Relaxed structures: Ag2HgGeTe4

In Ag2HgGeTe4, one Ag atom in 8 (site 1 of 2) was replaced by Co, Cd or Pt. All runs used one cell of 32 atoms, in which the atoms and the lattice relaxed.

Ag2HgGeTe4 (I-4), relaxed in AM05 (VASP):
{"group": "I-4", "cell": {"a": 6.367, "c": 12.522}, "sites": [["Ag", "2a", 0, 0, 0], ["Ag", "2d", 0, 0.5, 0.75], ["Ge", "2c", 0, 0.5, 0.25], ["Hg", "2b", 0, 0, 0.5], ["Te", "8g", 0.2349, 0.7472, 0.1298]]}

Ag2HgGeTe4 (I-4), relaxed in r2SCAN+rVV10 (our DFT code):
{"group": "I-4", "cell": {"a": 6.389, "c": 12.422}, "sites": [["Ag", "2a", 0, 0, 0], ["Ag", "2d", 0, 0.5, 0.75], ["Ge", "2c", 0, 0.5, 0.25], ["Hg", "2b", 0, 0, 0.5], ["Te", "8g", 0.2332, 0.743, 0.1304]]}

Ag2HgGeTe4 (I-4), relaxed in HISS (our DFT code):
{"group": "I-4", "cell": {"a": 6.42, "c": 12.423}, "sites": [["Ag", "2a", 0, 0, 0], ["Ag", "2d", 0, 0.5, 0.75], ["Ge", "2c", 0, 0.5, 0.25], ["Hg", "2b", 0, 0, 0.5], ["Te", "8g", 0.2319, 0.7368, 0.1308]]}

Co substituting for Ag (site 1 of 2) in Ag2HgGeTe4 (I-4), 1 in 8, spin-polarized, relaxed in r2SCAN (our DFT code) (doubtful: the run may have ended in a false, metastable or unconverged electronic or spin state):
{"group": "I-4", "cell": {"a": 9.063, "c": 24.931}, "sites": [["Ag", "2b", 0, 0, 0.5], ["Ag", "2c", 0, 0.5, 0.25], ["Ag", "2d", 0, 0.5, 0.75], ["Ag", "8g", 0.2452, 0.7544, 0.1238], ["Co", "2a", 0, 0, 0], ["Ge", "8g", 0.2439, 0.2456, 0.1239], ["Hg", "4e", 0, 0, 0.2552], ["Hg", "4f", 0, 0.5, 0.0023], ["Te", "8g", 0.0082, 0.7681, 0.9407], ["Te", "8g", 0.0095, 0.2512, 0.1864], ["Te", "8g", 0.0112, 0.2603, 0.6815], ["Te", "8g", 0.012, 0.7557, 0.434]]}

Co substituting for Ag (site 1 of 2) in Ag2HgGeTe4 (I-4), 1 in 8, spin-polarized, relaxed in PBEsol (our DFT code):
{"group": "I-4", "cell": {"a": 8.914, "c": 24.762}, "sites": [["Ag", "2b", 0, 0, 0.5], ["Ag", "2c", 0, 0.5, 0.25], ["Ag", "2d", 0, 0.5, 0.75], ["Ag", "8g", 0.2458, 0.7515, 0.1235], ["Co", "2a", 0, 0, 0], ["Ge", "8g", 0.2418, 0.7548, 0.8772], ["Hg", "4e", 0, 0, 0.2544], ["Hg", "4f", 0, 0.5, 0.5014], ["Te", "8g", 0.0004, 0.7762, 0.9424], ["Te", "8g", 0.0077, 0.2612, 0.682], ["Te", "8g", 0.0079, 0.2529, 0.1862], ["Te", "8g", 0.0113, 0.7551, 0.435]]}

Co substituting for Ag (site 1 of 2) in Ag2HgGeTe4 (I-4), 1 in 8, spin-polarized, relaxed in r2SCAN+rVV10 (our DFT code) (doubtful: the run may have ended in a false, metastable or unconverged electronic or spin state):
{"group": "I-4", "cell": {"a": 9.006, "c": 24.739}, "sites": [["Ag", "2b", 0, 0, 0.5], ["Ag", "2c", 0, 0.5, 0.25], ["Ag", "2d", 0, 0.5, 0.75], ["Ag", "8g", 0.2445, 0.7541, 0.1237], ["Co", "2a", 0, 0, 0], ["Ge", "8g", 0.2437, 0.2453, 0.1239], ["Hg", "4e", 0, 0, 0.2559], ["Hg", "4f", 0, 0.5, 0.0016], ["Te", "8g", 0.0075, 0.7685, 0.9408], ["Te", "8g", 0.0091, 0.2508, 0.1867], ["Te", "8g", 0.0103, 0.2609, 0.6813], ["Te", "8g", 0.0116, 0.7555, 0.4342]]}

Cd substituting for Ag (site 1 of 2) in Ag2HgGeTe4 (I-4), 1 in 8, relaxed in r2SCAN (our DFT code):
{"group": "I-4", "cell": {"a": 9.129, "c": 25.147}, "sites": [["Ag", "2b", 0, 0, 0.5], ["Ag", "2c", 0, 0.5, 0.25], ["Ag", "2d", 0, 0.5, 0.75], ["Ag", "8g", 0.2479, 0.2509, 0.3736], ["Cd", "2a", 0, 0, 0], ["Ge", "8g", 0.2478, 0.2513, 0.1258], ["Hg", "4e", 0, 0, 0.2514], ["Hg", "4f", 0, 0.5, 0.0055], ["Te", "8g", 0.0078, 0.7471, 0.9342], ["Te", "8g", 0.0095, 0.2536, 0.1859], ["Te", "8g", 0.0096, 0.7578, 0.434], ["Te", "8g", 0.0117, 0.256, 0.6847]]}

Cd substituting for Ag (site 1 of 2) in Ag2HgGeTe4 (I-4), 1 in 8, relaxed in PBEsol (our DFT code):
{"group": "I-4", "cell": {"a": 9.01, "c": 24.987}, "sites": [["Ag", "2b", 0, 0, 0.5], ["Ag", "2c", 0, 0.5, 0.25], ["Ag", "2d", 0, 0.5, 0.75], ["Ag", "8g", 0.2482, 0.251, 0.3738], ["Cd", "2a", 0, 0, 0], ["Ge", "8g", 0.248, 0.748, 0.374], ["Hg", "4e", 0, 0, 0.2512], ["Hg", "4f", 0, 0.5, 0.0049], ["Te", "8g", 0.0052, 0.7472, 0.9341], ["Te", "8g", 0.006, 0.2549, 0.1863], ["Te", "8g", 0.006, 0.7589, 0.4344], ["Te", "8g", 0.0079, 0.257, 0.6852]]}

Cd substituting for Ag (site 1 of 2) in Ag2HgGeTe4 (I-4), 1 in 8, relaxed in r2SCAN+rVV10 (our DFT code):
{"group": "I-4", "cell": {"a": 9.073, "c": 24.951}, "sites": [["Ag", "2b", 0, 0, 0.5], ["Ag", "2c", 0, 0.5, 0.25], ["Ag", "2d", 0, 0.5, 0.75], ["Ag", "8g", 0.2482, 0.2511, 0.3736], ["Cd", "2a", 0, 0, 0], ["Ge", "8g", 0.2478, 0.2514, 0.1258], ["Hg", "4e", 0, 0, 0.2516], ["Hg", "4f", 0, 0.5, 0.0056], ["Te", "8g", 0.0072, 0.7469, 0.9342], ["Te", "8g", 0.0088, 0.7581, 0.434], ["Te", "8g", 0.0089, 0.2536, 0.186], ["Te", "8g", 0.011, 0.2562, 0.6848]]}

Pt substituting for Ag (site 1 of 2) in Ag2HgGeTe4 (I-4), 1 in 8, relaxed in r2SCAN (our DFT code):
{"group": "I-4", "cell": {"a": 8.998, "c": 25.307}, "sites": [["Ag", "2b", 0, 0, 0.5], ["Ag", "2c", 0, 0.5, 0.25], ["Ag", "2d", 0, 0.5, 0.75], ["Ag", "8g", 0.2456, 0.25, 0.3759], ["Ge", "8g", 0.2435, 0.7535, 0.8758], ["Hg", "4e", 0, 0, 0.2517], ["Hg", "4f", 0, 0.5, 0.5023], ["Pt", "2a", 0, 0, 0], ["Te", "8g", 0.0028, 0.7688, 0.9383], ["Te", "8g", 0.0098, 0.2539, 0.1849], ["Te", "8g", 0.0118, 0.2572, 0.6834], ["Te", "8g", 0.017, 0.7533, 0.4354]]}

Pt substituting for Ag (site 1 of 2) in Ag2HgGeTe4 (I-4), 1 in 8, relaxed in PBEsol (our DFT code):
{"group": "I-4", "cell": {"a": 8.881, "c": 25.196}, "sites": [["Ag", "2b", 0, 0, 0.5], ["Ag", "2c", 0, 0.5, 0.25], ["Ag", "2d", 0, 0.5, 0.75], ["Ag", "8g", 0.2452, 0.2499, 0.3757], ["Ge", "8g", 0.2434, 0.7521, 0.8757], ["Hg", "4e", 0, 0, 0.2509], ["Hg", "4f", 0, 0.5, 0.5018], ["Pt", "2a", 0, 0, 0], ["Te", "8g", 0.0013, 0.2318, 0.9382], ["Te", "8g", 0.0068, 0.2556, 0.185], ["Te", "8g", 0.0075, 0.2575, 0.6844], ["Te", "8g", 0.0132, 0.7548, 0.4357]]}

Pt substituting for Ag (site 1 of 2) in Ag2HgGeTe4 (I-4), 1 in 8, relaxed in AM05 (VASP):
{"group": "I-4", "cell": {"a": 8.92, "c": 25.285}, "sites": [["Ag", "2b", 0, 0, 0.5], ["Ag", "2c", 0, 0.5, 0.25], ["Ag", "2d", 0, 0.5, 0.75], ["Ag", "8g", 0.2465, 0.25, 0.3757], ["Ge", "8g", 0.2437, 0.7521, 0.8758], ["Hg", "4e", 0, 0, 0.251], ["Hg", "4f", 0, 0.5, 0.5015], ["Pt", "2a", 0, 0, 0], ["Te", "8g", 0.0006, 0.2311, 0.9385], ["Te", "8g", 0.007, 0.2558, 0.185], ["Te", "8g", 0.0076, 0.2578, 0.6843], ["Te", "8g", 0.0127, 0.7552, 0.4355]]}

Pt substituting for Ag (site 1 of 2) in Ag2HgGeTe4 (I-4), 1 in 8, relaxed in r2SCAN+rVV10 (our DFT code):
{"group": "I-4", "cell": {"a": 8.936, "c": 25.152}, "sites": [["Ag", "2b", 0, 0, 0.5], ["Ag", "2c", 0, 0.5, 0.25], ["Ag", "2d", 0, 0.5, 0.75], ["Ag", "8g", 0.2443, 0.2499, 0.3759], ["Ge", "8g", 0.2429, 0.7537, 0.8758], ["Hg", "4e", 0, 0, 0.2518], ["Hg", "4f", 0, 0.5, 0.5028], ["Pt", "2a", 0, 0, 0], ["Te", "8g", 0.0011, 0.7686, 0.938], ["Te", "8g", 0.009, 0.2539, 0.1851], ["Te", "8g", 0.0113, 0.2574, 0.6835], ["Te", "8g", 0.0171, 0.753, 0.4356]]}
